Relaxed crystal structures

HfAuAl (P-6m2), relaxed in r2SCAN:
{"group": "P-6m2", "cell": {"a": 4.418, "c": 3.193}, "sites": [["Hf", "1a", 0, 0, 0], ["Au", "1d", "1/3", "2/3", 0.5], ["Al", "1f", "2/3", "1/3", 0.5]]}

LiAuGa (P-6m2), relaxed in r2SCAN:
{"group": "P-6m2", "cell": {"a": 4.438, "c": 2.862}, "sites": [["Li", "1a", 0, 0, 0], ["Au", "1d", "1/3", "2/3", 0.5], ["Ga", "1f", "2/3", "1/3", 0.5]]}

LiAuAl (P-6m2), relaxed in r2SCAN:
{"group": "P-6m2", "cell": {"a": 4.401, "c": 2.939}, "sites": [["Li", "1a", 0, 0, 0], ["Au", "1d", "1/3", "2/3", 0.5], ["Al", "1f", "2/3", "1/3", 0.5]]}

DyGaAl (P-6m2), relaxed in r2SCAN:
{"group": "P-6m2", "cell": {"a": 4.39, "c": 3.643}, "sites": [["Dy", "1a", 0, 0, 0], ["Ga", "1d", "1/3", "2/3", 0.5], ["Al", "1f", "2/3", "1/3", 0.5]]}

ScAgGa (P-6m2), relaxed in r2SCAN:
{"group": "P-6m2", "cell": {"a": 4.481, "c": 3.169}, "sites": [["Sc", "1a", 0, 0, 0], ["Ag", "1d", "1/3", "2/3", 0.5], ["Ga", "1f", "2/3", "1/3", 0.5]]}

HfAgGa (P-6m2), relaxed in r2SCAN:
{"group": "P-6m2", "cell": {"a": 4.474, "c": 3.084}, "sites": [["Hf", "1a", 0, 0, 0], ["Ag", "1d", "1/3", "2/3", 0.5], ["Ga", "1f", "2/3", "1/3", 0.5]]}

NaAgBi (P-6m2), relaxed in r2SCAN:
{"group": "P-6m2", "cell": {"a": 4.976, "c": 3.525}, "sites": [["Na", "1a", 0, 0, 0], ["Ag", "1d", "1/3", "2/3", 0.5], ["Bi", "1f", "2/3", "1/3", 0.5]]}

LiAuGa (P63/mmc), relaxed in r2SCAN:
{"group": "P6_3/mmc", "cell": {"a": 4.442, "c": 5.645}, "sites": [["Li", "2a", 0, 0, 0], ["Au", "2c", "1/3", "2/3", 0.25], ["Ga", "2d", "1/3", "2/3", 0.75]]}

CaAgGa (P-6m2), relaxed in r2SCAN:
{"group": "P-6m2", "cell": {"a": 4.6, "c": 3.637}, "sites": [["Ca", "1a", 0, 0, 0], ["Ag", "1d", "1/3", "2/3", 0.5], ["Ga", "1f", "2/3", "1/3", 0.5]]}
